Relaxed structures from a DFT study of the reaction BH2* → BH* + H* (decomposition of an adsorbed fragment; the group's H moves to a surface Ge atom that is two bonds from its site, and its B atom bonds to a surface Sn atom that is bonded to its site) at the two atoms of one dimer (Ge-BH2 and Sn-H) on otherwise clean Ge(001)-2×1

They can include metastable forms and reference structures, such as a clean host or a free molecule. Learned potentials proposed many of the starting structures, and made any amorphous part.

A slab (BGe111H35Sn), relaxed in r2SCAN+rVV10 with the first 64 atoms held:
148
Lattice="16.001 0 0 0 16.001 0 0 0 25" pbc="T T F"
H 2 0.829 6
H 6 0.829 6
H 10.001 0.829 6
H 14.001 0.829 6
H 2 3.171 6
H 6 3.171 6
H 10.001 3.171 6
H 14.001 3.171 6
H 2 4.829 6
H 6 4.829 6
H 10.001 4.829 6
H 14.001 4.829 6
H 2 7.171 6
H 6 7.171 6
H 10.001 7.171 6
H 14.001 7.171 6
H 2 8.83 6
H 6 8.83 6
H 10.001 8.83 6
H 14.001 8.83 6
H 2 11.172 6
H 6 11.172 6
H 10.001 11.172 6
H 14.001 11.172 6
H 2 12.83 6
H 6 12.83 6
H 10.001 12.83 6
H 14.001 12.83 6
H 2 15.172 6
H 6 15.172 6
H 10.001 15.172 6
H 14.001 15.172 6
Ge 2 2 7
Ge 6 2 7
Ge 10.001 2 7
Ge 14.001 2 7
Ge 2 6 7
Ge 6 6 7
Ge 10.001 6 7
Ge 14.001 6 7
Ge 2 10.001 7
Ge 6 10.001 7
Ge 10.001 10.001 7
Ge 14.001 10.001 7
Ge 2 14.001 7
Ge 6 14.001 7
Ge 10.001 14.001 7
Ge 14.001 14.001 7
Ge 0 2 8.414
Ge 4 2 8.414
Ge 8.001 2 8.414
Ge 12.001 2 8.414
Ge 0 6 8.414
Ge 4 6 8.414
Ge 8.001 6 8.414
Ge 12.001 6 8.414
Ge 0 10.001 8.414
Ge 4 10.001 8.414
Ge 8.001 10.001 8.414
Ge 12.001 10.001 8.414
Ge 0 14.001 8.414
Ge 4 14.001 8.414
Ge 8.001 14.001 8.414
Ge 12.001 14.001 8.414
Ge 4.013 0 9.827
Ge 7.935 0 9.822
Ge 12.01 0 9.827
Ge 15.937 0 9.822
Ge 4.057 3.998 9.819
Ge 7.99 3.999 9.822
Ge 12.055 4.001 9.829
Ge 15.987 3.999 9.82
Ge 4.012 8 9.825
Ge 7.957 8.001 9.825
Ge 12.027 8 9.821
Ge 15.933 8.001 9.829
Ge 4.057 12.003 9.819
Ge 7.991 12.003 9.822
Ge 12.055 12 9.829
Ge 15.988 12.003 9.82
Ge 1.966 -0.001 11.144
Ge 9.961 -0.001 11.149
Ge 2.03 3.999 11.143
Ge 1.966 8 11.147
Ge 9.991 8 11.148
Ge 2.03 12.002 11.143
Ge 10.022 4.017 11.16
Ge 10.022 11.985 11.161
Ge 5.971 0 11.331
Ge 13.973 0 11.327
Ge 6.026 3.987 11.312
Ge 14.033 3.996 11.32
Ge 5.983 8.001 11.316
Ge 13.969 8 11.348
Ge 6.026 12.014 11.311
Ge 14.033 12.005 11.321
Ge 2 2 12.532
Ge 10.004 2.004 12.535
Ge 1.999 5.997 12.536
Ge 10.062 6.018 12.546
Ge 1.999 10.003 12.534
Ge 10.062 9.983 12.543
Ge 2 14 12.535
Ge 10.003 13.997 12.54
Ge 6 2.001 12.793
Ge 14.006 1.998 12.785
Ge 5.981 5.99 12.758
Ge 13.994 5.977 12.792
Ge 5.982 10.012 12.757
Ge 13.994 10.024 12.794
Ge 6 14 12.791
Ge 14.005 14.002 12.785
Ge 0.089 1.87 14.128
Ge 8.087 1.856 14.133
Ge 3.913 2.131 14.127
Ge 11.92 2.111 14.124
Ge 11.916 5.845 14.131
Ge 3.915 5.868 14.128
Ge 8.085 6.008 14.063
Ge 0.081 6.125 14.125
Ge 0.082 9.875 14.125
Ge 8.085 9.992 14.058
Ge 3.914 10.136 14.127
Ge 11.914 10.158 14.131
Ge 3.914 13.872 14.128
Ge 11.922 13.891 14.127
Ge 0.087 14.129 14.129
Ge 8.084 14.144 14.136
Ge 3.014 0.001 14.913
Ge 11.012 0.001 14.905
Ge 9.052 3.937 14.949
Ge 0.988 4.001 14.915
Ge 3.018 8.002 14.907
Ge 0.988 12 14.916
Ge 9.049 12.062 14.951
Ge 8.49 8.001 15.422
Sn 11.569 8.002 15.575
Ge 0.625 0 15.742
Ge 3.382 3.998 15.745
Ge 11.435 3.97 15.738
Ge 0.625 8 15.734
Ge 3.383 12.005 15.745
Ge 11.432 12.031 15.74
Ge 8.622 0 15.751
H 12.643 7.995 16.928
B 9.581 8.023 17.055
H 9.738 6.984 17.626
H 9.736 9.084 17.588

A slab (BGe111H35Sn), relaxed in r2SCAN+rVV10 with the first 64 atoms held:
148
Lattice="16.001 0 0 0 16.001 0 0 0 25" pbc="T T F"
H 2 0.829 6
H 6 0.829 6
H 10.001 0.829 6
H 14.001 0.829 6
H 2 3.171 6
H 6 3.171 6
H 10.001 3.171 6
H 14.001 3.171 6
H 2 4.829 6
H 6 4.829 6
H 10.001 4.829 6
H 14.001 4.829 6
H 2 7.171 6
H 6 7.171 6
H 10.001 7.171 6
H 14.001 7.171 6
H 2 8.83 6
H 6 8.83 6
H 10.001 8.83 6
H 14.001 8.83 6
H 2 11.172 6
H 6 11.172 6
H 10.001 11.172 6
H 14.001 11.172 6
H 2 12.83 6
H 6 12.83 6
H 10.001 12.83 6
H 14.001 12.83 6
H 2 15.172 6
H 6 15.172 6
H 10.001 15.172 6
H 14.001 15.172 6
Ge 2 2 7
Ge 6 2 7
Ge 10.001 2 7
Ge 14.001 2 7
Ge 2 6 7
Ge 6 6 7
Ge 10.001 6 7
Ge 14.001 6 7
Ge 2 10.001 7
Ge 6 10.001 7
Ge 10.001 10.001 7
Ge 14.001 10.001 7
Ge 2 14.001 7
Ge 6 14.001 7
Ge 10.001 14.001 7
Ge 14.001 14.001 7
Ge 0 2 8.414
Ge 4 2 8.414
Ge 8.001 2 8.414
Ge 12.001 2 8.414
Ge 0 6 8.414
Ge 4 6 8.414
Ge 8.001 6 8.414
Ge 12.001 6 8.414
Ge 0 10.001 8.414
Ge 4 10.001 8.414
Ge 8.001 10.001 8.414
Ge 12.001 10.001 8.414
Ge 0 14.001 8.414
Ge 4 14.001 8.414
Ge 8.001 14.001 8.414
Ge 12.001 14.001 8.414
Ge 4.065 0 9.823
Ge 7.993 0 9.829
Ge 12.068 0.001 9.824
Ge 15.99 0 9.826
Ge 4.015 4 9.821
Ge 7.946 4 9.829
Ge 12.006 4.001 9.828
Ge 15.945 3.996 9.816
Ge 4.061 8.001 9.824
Ge 7.979 8 9.821
Ge 12.051 8 9.824
Ge 15.984 8.002 9.828
Ge 4.017 12.002 9.822
Ge 7.948 12 9.828
Ge 12.008 12.001 9.826
Ge 15.945 12.005 9.816
Ge 2.035 0.001 11.145
Ge 1.97 4.001 11.141
Ge 2.031 8.002 11.143
Ge 10.017 7.999 11.143
Ge 1.97 12.003 11.14
Ge 9.971 4.02 11.171
Ge 9.973 11.971 11.166
Ge 10.041 15.997 11.153
Ge 6.032 0.001 11.331
Ge 14.033 0.001 11.331
Ge 5.97 3.998 11.323
Ge 13.978 3.986 11.309
Ge 6.026 8.001 11.33
Ge 14.017 8.003 11.327
Ge 5.972 12.006 11.322
Ge 13.978 12.017 11.309
Ge 2 2.003 12.531
Ge 9.995 2.002 12.547
Ge 1.998 6 12.53
Ge 1.998 10.004 12.53
Ge 2 14 12.533
Ge 9.995 13.987 12.537
Ge 9.967 6.03 12.551
Ge 9.967 9.967 12.553
Ge 5.994 2.001 12.789
Ge 14.002 2 12.79
Ge 6.004 5.99 12.78
Ge 14.019 5.979 12.758
Ge 6.006 10.013 12.778
Ge 14.018 10.024 12.759
Ge 5.999 14.001 12.788
Ge 14.003 14.003 12.793
Ge 11.921 1.834 14.14
Ge 3.91 1.872 14.129
Ge 0.088 2.129 14.125
Ge 8.075 2.129 14.141
Ge 0.087 5.863 14.124
Ge 8.08 5.903 14.129
Ge 11.926 5.967 14.064
Ge 3.916 6.126 14.116
Ge 3.92 9.874 14.11
Ge 11.924 10.037 14.067
Ge 0.084 10.135 14.125
Ge 8.079 10.096 14.13
Ge 0.088 13.869 14.131
Ge 8.082 13.874 14.128
Ge 3.915 14.131 14.127
Ge 11.918 14.171 14.137
Ge 8.979 0.003 14.92
Ge 10.953 3.91 14.916
Ge 3.013 4.003 14.915
Ge 0.984 8 14.901
Ge 3.017 11.999 14.908
Ge 10.951 12.095 14.916
Ge 0.988 15.999 14.914
Ge 8.375 7.999 15.368
Ge 3.377 -0.001 15.742
Ge 0.619 3.998 15.742
Ge 8.579 4.014 15.743
Ge 3.377 8.002 15.722
Sn 11.457 8.001 15.666
Ge 0.625 11.998 15.747
Ge 8.576 11.992 15.739
Ge 11.369 0.001 15.758
H 12.669 7.996 16.896
B 9.466 7.995 17.022
H 9.625 6.947 17.584
H 9.622 9.038 17.593

A slab (BGe111H37Sn), relaxed in r2SCAN+rVV10 with the first 64 atoms held:
150
Lattice="16.001 0 0 0 16.001 0 0 0 25" pbc="T T F"
H 2 0.829 6
H 6 0.829 6
H 10.001 0.829 6
H 14.001 0.829 6
H 2 3.171 6
H 6 3.171 6
H 10.001 3.171 6
H 14.001 3.171 6
H 2 4.829 6
H 6 4.829 6
H 10.001 4.829 6
H 14.001 4.829 6
H 2 7.171 6
H 6 7.171 6
H 10.001 7.171 6
H 14.001 7.171 6
H 2 8.83 6
H 6 8.83 6
H 10.001 8.83 6
H 14.001 8.83 6
H 2 11.172 6
H 6 11.172 6
H 10.001 11.172 6
H 14.001 11.172 6
H 2 12.83 6
H 6 12.83 6
H 10.001 12.83 6
H 14.001 12.83 6
H 2 15.172 6
H 6 15.172 6
H 10.001 15.172 6
H 14.001 15.172 6
Ge 2 2 7
Ge 6 2 7
Ge 10.001 2 7
Ge 14.001 2 7
Ge 2 6 7
Ge 6 6 7
Ge 10.001 6 7
Ge 14.001 6 7
Ge 2 10.001 7
Ge 6 10.001 7
Ge 10.001 10.001 7
Ge 14.001 10.001 7
Ge 2 14.001 7
Ge 6 14.001 7
Ge 10.001 14.001 7
Ge 14.001 14.001 7
Ge 0 2 8.414
Ge 4 2 8.414
Ge 8.001 2 8.414
Ge 12.001 2 8.414
Ge 0 6 8.414
Ge 4 6 8.414
Ge 8.001 6 8.414
Ge 12.001 6 8.414
Ge 0 10.001 8.414
Ge 4 10.001 8.414
Ge 8.001 10.001 8.414
Ge 12.001 10.001 8.414
Ge 0 14.001 8.414
Ge 4 14.001 8.414
Ge 8.001 14.001 8.414
Ge 12.001 14.001 8.414
Ge 4.06 0.001 9.821
Ge 7.987 0.005 9.821
Ge 12.062 0.001 9.825
Ge 15.984 0 9.827
Ge 4.013 3.997 9.821
Ge 7.951 4.001 9.832
Ge 12.001 4 9.832
Ge 15.949 3.995 9.814
Ge 4.059 8 9.82
Ge 7.975 8.001 9.819
Ge 12.056 8.001 9.821
Ge 15.984 8.001 9.827
Ge 4.012 12.003 9.82
Ge 7.963 11.997 9.831
Ge 12.011 11.998 9.829
Ge 15.948 12.005 9.817
Ge 2.031 0 11.144
Ge 10.028 0.004 11.143
Ge 1.971 4 11.145
Ge 2.031 8.002 11.145
Ge 10.019 8.008 11.13
Ge 1.971 12.003 11.148
Ge 9.969 4.034 11.191
Ge 9.985 11.971 11.186
Ge 6.028 0.006 11.322
Ge 5.971 3.994 11.319
Ge 13.981 3.978 11.301
Ge 6.02 7.994 11.327
Ge 14.022 8.004 11.327
Ge 5.978 12.006 11.307
Ge 13.983 12.019 11.31
Ge 14.028 15.99 11.336
Ge 2.001 2 12.533
Ge 2.003 6.001 12.534
Ge 2.007 10.002 12.538
Ge 2.001 14.004 12.537
Ge 10.037 14.01 12.512
Ge 10 2.003 12.555
Ge 9.965 6.061 12.561
Ge 10.013 9.947 12.563
Ge 14.035 5.969 12.744
Ge 5.997 1.999 12.79
Ge 14.009 1.994 12.789
Ge 5.999 5.979 12.778
Ge 5.986 10.018 12.762
Ge 14.026 10.025 12.761
Ge 5.986 14.004 12.769
Ge 13.985 13.999 12.807
Ge 11.941 5.95 14.035
Ge 3.912 1.872 14.13
Ge 0.092 2.123 14.13
Ge 8.076 2.139 14.15
Ge 0.089 5.861 14.127
Ge 8.08 5.923 14.111
Ge 3.919 6.128 14.121
Ge 3.922 9.871 14.13
Ge 8.086 9.983 14.06
Ge 11.937 10.04 14.066
Ge 0.09 10.132 14.125
Ge 0.083 13.865 14.129
Ge 8.097 13.979 14.062
Ge 3.914 14.131 14.132
Ge 11.876 14.102 14.119
Ge 11.934 1.816 14.151
Ge 10.966 3.899 14.915
Ge 3.015 4.003 14.914
Ge 0.977 7.996 14.908
Ge 3.02 11.998 14.919
Ge 0.988 15.992 14.917
Ge 9.041 0.046 14.95
Ge 8.783 11.984 15.314
Ge 11.283 12.045 15.299
Ge 8.062 7.974 15.475
Ge 3.381 0.002 15.745
Ge 0.624 3.994 15.745
Ge 8.582 4.039 15.721
Ge 3.377 7.995 15.738
Sn 11.728 7.98 15.688
Ge 0.628 11.998 15.744
Ge 11.429 15.956 15.753
H 6.721 8.015 16.238
B 9.708 8.025 16.647
H 13.093 7.952 16.74
H 8.222 12.013 16.746
H 11.777 12.004 16.757
H 9.633 8.119 17.834

A slab (BGe111H35Sn), relaxed in r2SCAN+rVV10 with the first 64 atoms held:
148
Lattice="16.001 0 0 0 16.001 0 0 0 25" pbc="T T F"
H 2 0.829 6
H 6 0.829 6
H 10.001 0.829 6
H 14.001 0.829 6
H 2 3.171 6
H 6 3.171 6
H 10.001 3.171 6
H 14.001 3.171 6
H 2 4.829 6
H 6 4.829 6
H 10.001 4.829 6
H 14.001 4.829 6
H 2 7.171 6
H 6 7.171 6
H 10.001 7.171 6
H 14.001 7.171 6
H 2 8.83 6
H 6 8.83 6
H 10.001 8.83 6
H 14.001 8.83 6
H 2 11.172 6
H 6 11.172 6
H 10.001 11.172 6
H 14.001 11.172 6
H 2 12.83 6
H 6 12.83 6
H 10.001 12.83 6
H 14.001 12.83 6
H 2 15.172 6
H 6 15.172 6
H 10.001 15.172 6
H 14.001 15.172 6
Ge 2 2 7
Ge 6 2 7
Ge 10.001 2 7
Ge 14.001 2 7
Ge 2 6 7
Ge 6 6 7
Ge 10.001 6 7
Ge 14.001 6 7
Ge 2 10.001 7
Ge 6 10.001 7
Ge 10.001 10.001 7
Ge 14.001 10.001 7
Ge 2 14.001 7
Ge 6 14.001 7
Ge 10.001 14.001 7
Ge 14.001 14.001 7
Ge 0 2 8.414
Ge 4 2 8.414
Ge 8.001 2 8.414
Ge 12.001 2 8.414
Ge 0 6 8.414
Ge 4 6 8.414
Ge 8.001 6 8.414
Ge 12.001 6 8.414
Ge 0 10.001 8.414
Ge 4 10.001 8.414
Ge 8.001 10.001 8.414
Ge 12.001 10.001 8.414
Ge 0 14.001 8.414
Ge 4 14.001 8.414
Ge 8.001 14.001 8.414
Ge 12.001 14.001 8.414
Ge 4.059 0.002 9.82
Ge 7.987 0.004 9.823
Ge 12.061 0.001 9.826
Ge 15.985 0 9.826
Ge 4.013 3.997 9.821
Ge 7.951 4.002 9.831
Ge 12.005 4.001 9.83
Ge 15.949 3.995 9.814
Ge 4.059 7.999 9.821
Ge 7.974 8.001 9.821
Ge 12.05 8.001 9.826
Ge 15.983 8 9.827
Ge 4.011 12.004 9.818
Ge 7.963 11.998 9.831
Ge 12.01 11.998 9.83
Ge 15.948 12.006 9.814
Ge 2.031 0.001 11.143
Ge 10.029 0.003 11.15
Ge 1.971 3.999 11.144
Ge 2.029 7.999 11.144
Ge 10.013 8.01 11.145
Ge 1.971 12.002 11.145
Ge 9.972 4.038 11.182
Ge 9.983 11.97 11.191
Ge 6.026 0.009 11.32
Ge 5.971 3.994 11.317
Ge 13.983 3.982 11.302
Ge 6.02 7.993 11.33
Ge 14.019 7.998 11.328
Ge 5.976 12.009 11.303
Ge 13.985 12.023 11.307
Ge 14.028 15.995 11.334
Ge 2.001 2 12.534
Ge 10.001 2.011 12.547
Ge 2.002 5.999 12.534
Ge 2.003 10 12.533
Ge 2 14.003 12.533
Ge 10.026 14.001 12.529
Ge 9.97 6.057 12.569
Ge 10.001 9.955 12.581
Ge 5.995 2.001 12.789
Ge 14.008 1.998 12.787
Ge 6.003 5.975 12.78
Ge 14.027 5.968 12.753
Ge 5.976 10.022 12.755
Ge 14.033 10.027 12.75
Ge 5.98 14.007 12.766
Ge 13.99 14.002 12.803
Ge 11.93 1.827 14.141
Ge 3.911 1.873 14.13
Ge 0.09 2.126 14.13
Ge 8.078 2.138 14.14
Ge 0.089 5.862 14.127
Ge 8.073 5.893 14.128
Ge 11.937 5.949 14.06
Ge 3.921 6.127 14.118
Ge 3.917 9.871 14.124
Ge 8.056 9.993 14.089
Ge 11.953 10.045 14.065
Ge 0.091 10.13 14.124
Ge 0.085 13.869 14.126
Ge 8.08 13.979 14.076
Ge 3.911 14.132 14.13
Ge 11.89 14.113 14.125
Ge 9.038 0.045 14.939
Ge 10.959 3.899 14.925
Ge 3.015 4.004 14.915
Ge 0.982 7.996 14.912
Ge 3.016 11.999 14.913
Ge 0.987 15.996 14.916
Ge 8.783 11.99 15.329
Ge 11.295 12.05 15.31
Ge 8.104 7.955 15.458
Ge 3.378 0.002 15.744
Ge 0.624 3.996 15.745
Ge 8.579 4.016 15.74
Ge 3.386 7.996 15.736
Sn 11.754 7.98 15.7
Ge 0.624 11.999 15.74
Ge 11.424 15.973 15.744
B 9.72 8.481 16.496
H 13.11 7.974 16.77
H 8.228 12.031 16.762
H 9.685 9.298 17.368

A slab (BGe111H35Sn), relaxed in r2SCAN+rVV10 with the first 64 atoms held:
148
Lattice="16.001 0 0 0 16.001 0 0 0 25" pbc="T T F"
H 2 0.829 6
H 6 0.829 6
H 10.001 0.829 6
H 14.001 0.829 6
H 2 3.171 6
H 6 3.171 6
H 10.001 3.171 6
H 14.001 3.171 6
H 2 4.829 6
H 6 4.829 6
H 10.001 4.829 6
H 14.001 4.829 6
H 2 7.171 6
H 6 7.171 6
H 10.001 7.171 6
H 14.001 7.171 6
H 2 8.83 6
H 6 8.83 6
H 10.001 8.83 6
H 14.001 8.83 6
H 2 11.172 6
H 6 11.172 6
H 10.001 11.172 6
H 14.001 11.172 6
H 2 12.83 6
H 6 12.83 6
H 10.001 12.83 6
H 14.001 12.83 6
H 2 15.172 6
H 6 15.172 6
H 10.001 15.172 6
H 14.001 15.172 6
Ge 2 2 7
Ge 6 2 7
Ge 10.001 2 7
Ge 14.001 2 7
Ge 2 6 7
Ge 6 6 7
Ge 10.001 6 7
Ge 14.001 6 7
Ge 2 10.001 7
Ge 6 10.001 7
Ge 10.001 10.001 7
Ge 14.001 10.001 7
Ge 2 14.001 7
Ge 6 14.001 7
Ge 10.001 14.001 7
Ge 14.001 14.001 7
Ge 0 2 8.414
Ge 4 2 8.414
Ge 8.001 2 8.414
Ge 12.001 2 8.414
Ge 0 6 8.414
Ge 4 6 8.414
Ge 8.001 6 8.414
Ge 12.001 6 8.414
Ge 0 10.001 8.414
Ge 4 10.001 8.414
Ge 8.001 10.001 8.414
Ge 12.001 10.001 8.414
Ge 0 14.001 8.414
Ge 4 14.001 8.414
Ge 8.001 14.001 8.414
Ge 12.001 14.001 8.414
Ge 4.065 0.004 9.833
Ge 7.985 0 9.828
Ge 12.041 0.006 9.842
Ge 15.977 0.002 9.83
Ge 4.002 3.991 9.809
Ge 7.958 4 9.819
Ge 12.029 3.988 9.813
Ge 15.951 3.995 9.815
Ge 4.044 8.011 9.805
Ge 7.988 8.002 9.819
Ge 12.062 8.009 9.813
Ge 15.988 8.003 9.823
Ge 4.025 11.998 9.837
Ge 7.947 11.999 9.836
Ge 11.993 11.994 9.841
Ge 15.941 12.005 9.82
Ge 2.026 0.002 11.145
Ge 1.973 3.999 11.146
Ge 9.996 3.968 11.135
Ge 2.03 8.006 11.145
Ge 10.037 8.011 11.133
Ge 1.969 12.004 11.144
Ge 10.003 0.008 11.186
Ge 9.954 11.954 11.203
Ge 6.04 0.006 11.348
Ge 14.017 0.012 11.342
Ge 5.965 3.983 11.281
Ge 13.992 3.979 11.31
Ge 6.005 8.033 11.285
Ge 14.028 8.009 11.318
Ge 13.972 12.018 11.317
Ge 5.988 11.991 11.356
Ge 10.148 5.99 12.444
Ge 1.992 2 12.537
Ge 2.034 6.003 12.53
Ge 1.994 10.005 12.535
Ge 1.997 14.003 12.535
Ge 9.988 2.009 12.589
Ge 9.933 9.942 12.607
Ge 9.987 13.986 12.555
Ge 5.953 6.005 12.662
Ge 14.077 5.987 12.738
Ge 5.993 2.027 12.805
Ge 13.974 2.005 12.817
Ge 6.014 9.982 12.827
Ge 14.018 10.021 12.767
Ge 6.002 14.004 12.809
Ge 13.994 14.008 12.799
Ge 8.133 6.035 13.742
Ge 11.999 5.943 14.029
Ge 3.905 1.876 14.13
Ge 11.865 1.913 14.149
Ge 0.079 2.139 14.133
Ge 0.124 5.875 14.118
Ge 3.95 6.136 14.126
Ge 3.907 9.874 14.125
Ge 0.085 10.139 14.134
Ge 11.926 10.057 14.084
Ge 0.085 13.879 14.132
Ge 3.907 14.134 14.134
Ge 8.056 2.168 14.213
Ge 8.088 13.879 14.157
Ge 11.91 14.187 14.151
Ge 8.071 9.975 14.251
Ge 0.983 0.009 14.919
Ge 3.03 4.013 14.913
Ge 0.997 8.01 14.913
Ge 3.008 12.003 14.919
Ge 10.954 12.103 14.939
Ge 9.014 0.02 14.987
Ge 11.314 3.998 15.3
Ge 8.829 4.22 15.467
Ge 8.614 7.822 15.518
Sn 11.271 7.958 15.511
Ge 3.374 0.005 15.746
Ge 0.639 4.011 15.743
Ge 3.392 8.005 15.741
Ge 0.619 12.009 15.746
Ge 11.405 0.043 15.758
Ge 8.586 11.973 15.77
B 7.809 5.952 15.901
H 6.629 5.86 16.076
H 11.85 4.07 16.743
H 11.971 7.951 17.084

A slab (BGe111H35Sn), relaxed in r2SCAN+rVV10 with the first 64 atoms held:
148
Lattice="16.001 0 0 0 16.001 0 0 0 25" pbc="T T F"
H 2 0.829 6
H 6 0.829 6
H 10.001 0.829 6
H 14.001 0.829 6
H 2 3.171 6
H 6 3.171 6
H 10.001 3.171 6
H 14.001 3.171 6
H 2 4.829 6
H 6 4.829 6
H 10.001 4.829 6
H 14.001 4.829 6
H 2 7.171 6
H 6 7.171 6
H 10.001 7.171 6
H 14.001 7.171 6
H 2 8.83 6
H 6 8.83 6
H 10.001 8.83 6
H 14.001 8.83 6
H 2 11.172 6
H 6 11.172 6
H 10.001 11.172 6
H 14.001 11.172 6
H 2 12.83 6
H 6 12.83 6
H 10.001 12.83 6
H 14.001 12.83 6
H 2 15.172 6
H 6 15.172 6
H 10.001 15.172 6
H 14.001 15.172 6
Ge 2 2 7
Ge 6 2 7
Ge 10.001 2 7
Ge 14.001 2 7
Ge 2 6 7
Ge 6 6 7
Ge 10.001 6 7
Ge 14.001 6 7
Ge 2 10.001 7
Ge 6 10.001 7
Ge 10.001 10.001 7
Ge 14.001 10.001 7
Ge 2 14.001 7
Ge 6 14.001 7
Ge 10.001 14.001 7
Ge 14.001 14.001 7
Ge 0 2 8.414
Ge 4 2 8.414
Ge 8.001 2 8.414
Ge 12.001 2 8.414
Ge 0 6 8.414
Ge 4 6 8.414
Ge 8.001 6 8.414
Ge 12.001 6 8.414
Ge 0 10.001 8.414
Ge 4 10.001 8.414
Ge 8.001 10.001 8.414
Ge 12.001 10.001 8.414
Ge 0 14.001 8.414
Ge 4 14.001 8.414
Ge 8.001 14.001 8.414
Ge 12.001 14.001 8.414
Ge 8.002 0 9.835
Ge 4.037 4.004 9.839
Ge 7.961 4.001 9.829
Ge 11.987 4.007 9.833
Ge 15.937 3.997 9.818
Ge 4.047 7.99 9.798
Ge 8.004 8 9.818
Ge 12.052 7.991 9.811
Ge 15.965 8 9.822
Ge 4.012 12.008 9.816
Ge 7.969 12.003 9.813
Ge 12.015 12.015 9.815
Ge 15.934 12.005 9.817
Ge 4.077 15.996 9.837
Ge 12.033 15.993 9.847
Ge 15.972 15.999 9.838
Ge 2.035 -0.001 11.144
Ge 1.97 3.988 11.136
Ge 2.019 8 11.119
Ge 1.965 12.013 11.137
Ge 9.959 4.052 11.206
Ge 10.042 8.012 11.151
Ge 9.988 12.047 11.151
Ge 10.01 15.98 11.215
Ge 6.008 3.993 11.347
Ge 13.965 3.976 11.306
Ge 6.008 7.962 11.269
Ge 14.009 8.006 11.326
Ge 5.983 12.031 11.278
Ge 13.977 12.03 11.312
Ge 14.008 15.979 11.349
Ge 6.053 15.985 11.351
Ge 1.997 2.002 12.545
Ge 1.997 6.007 12.505
Ge 2.033 9.993 12.51
Ge 10.167 10.036 12.465
Ge 1.991 14.001 12.546
Ge 9.992 2.023 12.555
Ge 9.936 6.066 12.601
Ge 6.017 9.994 12.63
Ge 9.999 13.981 12.638
Ge 13.977 5.974 12.747
Ge 6.04 1.989 12.811
Ge 13.973 1.991 12.791
Ge 6.081 6.009 12.8
Ge 13.992 10.027 12.753
Ge 6.05 13.97 12.825
Ge 13.923 13.994 12.836
Ge 8.159 9.921 13.76
Ge 3.95 5.993 14.044
Ge 3.937 1.842 14.126
Ge 0.067 2.102 14.121
Ge 0.06 5.824 14.083
Ge 11.912 5.963 14.091
Ge 3.994 10 14.054
Ge 0.08 10.174 14.065
Ge 11.958 10.226 14.109
Ge 0.052 13.872 14.118
Ge 3.936 14.144 14.115
Ge 11.908 1.811 14.16
Ge 8.116 2.101 14.173
Ge 11.852 13.948 14.221
Ge 8.1 6.032 14.273
Ge 8.08 13.777 14.292
Ge 2.988 3.932 14.935
Ge 10.96 3.903 14.937
Ge 0.772 8.004 14.892
Ge 3.006 12.055 14.935
Ge 0.977 15.982 14.919
Ge 9.037 15.946 14.988
Ge 3.247 7.998 15.26
Sn 11.291 8.099 15.486
Ge 8.981 11.716 15.481
Ge 8.624 8.174 15.552
Ge 0.59 3.983 15.733
Ge 0.605 11.998 15.73
Ge 11.417 15.927 15.72
Ge 3.373 15.99 15.741
Ge 8.594 4.019 15.779
Ge 11.508 12.009 15.771
B 7.826 10.077 15.906
H 6.645 10.17 16.072
H 3.609 8.002 16.752
H 11.973 8.025 17.068
